Relaxed structures: In0.375Ga0.625As/AlP on GaAs(001)

Each layer is strained to the substrate's lattice, and an alloy is one quasirandom cell.

A superlattice of the two layers (Al24As24Ga15In9P24), relaxed in r2SCAN:
96
Lattice="7.9917 0 0 0 7.9917 0 0 0 33.7175" pbc="T T T"
Ga 0 4.039 0.687
Ga 3.996 4.03 0.688
Ga 3.996 7.949 0.701
In 0 7.968 0.744
As 2.001 4.08 2.102
As 5.991 4.08 2.102
As 2.116 7.898 2.231
As 5.876 7.898 2.231
In 2.043 2.034 3.693
In 5.949 2.034 3.693
Ga 2.037 5.947 3.675
Ga 5.954 5.947 3.675
As 0 5.983 5.04
As 0 1.986 5.24
As 3.996 5.884 5.17
As 3.996 2.102 5.371
In 0 4.04 6.776
Ga 3.996 4.042 6.79
In 0 7.928 6.782
In 3.996 7.941 6.787
As 2.099 4.018 8.312
As 5.893 4.018 8.312
As 1.999 7.982 8.432
As 5.993 7.982 8.432
Ga 2.034 2.04 9.776
Ga 5.958 2.04 9.776
Ga 2.034 5.962 9.778
Ga 5.958 5.962 9.778
As 0 2.115 11.148
As 0 5.891 11.109
As 3.996 5.989 11.23
As 3.996 2.002 11.271
In 0 7.974 12.635
Ga 0 4.034 12.655
Ga 3.996 4.024 12.676
Ga 3.996 7.96 12.673
As 1.993 4.083 14.082
As 5.998 4.083 14.082
As 2.082 7.902 14.163
As 5.909 7.902 14.163
In 2.014 2.018 15.649
In 5.978 2.018 15.649
Ga 2.011 5.972 15.638
Ga 5.98 5.972 15.638
As 0 5.988 17.064
As 3.996 5.973 17.095
As 0 1.998 17.258
As 3.996 2.009 17.293
Al 0 4.034 18.572
Al 3.996 4.038 18.604
Al 0 7.948 18.564
Al 3.996 7.948 18.573
P 1.989 4.023 19.905
P 6.002 4.023 19.905
P 1.995 7.96 19.891
P 5.997 7.96 19.891
Al 1.995 1.994 21.191
Al 5.997 1.994 21.191
Al 1.994 5.994 21.242
Al 5.998 5.994 21.242
P 0 1.995 22.517
P 3.996 1.996 22.512
P 3.996 5.994 22.547
P 0 5.995 22.554
Al 0 0.006 23.85
Al 3.996 0.006 23.848
Al 0 3.988 23.85
Al 3.996 3.988 23.848
P 1.997 0.003 25.163
P 5.995 0.003 25.163
P 1.998 3.993 25.166
P 5.994 3.993 25.166
Al 1.996 1.995 26.481
Al 5.996 1.995 26.481
Al 1.996 5.996 26.48
Al 5.996 5.996 26.48
P 0 1.996 27.798
P 3.996 1.99 27.786
P 0 5.996 27.805
P 3.996 6.002 27.794
Al 0 0.006 29.124
Al 3.996 0.006 29.12
Al 0 3.991 29.116
Al 3.996 3.99 29.086
P 1.999 0.012 30.444
P 5.993 0.012 30.444
P 2.016 3.985 30.41
P 5.975 3.985 30.41
Al 2.011 5.979 31.717
Al 5.98 5.979 31.717
Al 2.013 2.015 31.767
Al 5.978 2.015 31.767
P 0 2.091 33.047
P 0 5.913 32.974
P 3.996 5.993 33.041
P 3.996 1.993 33.118
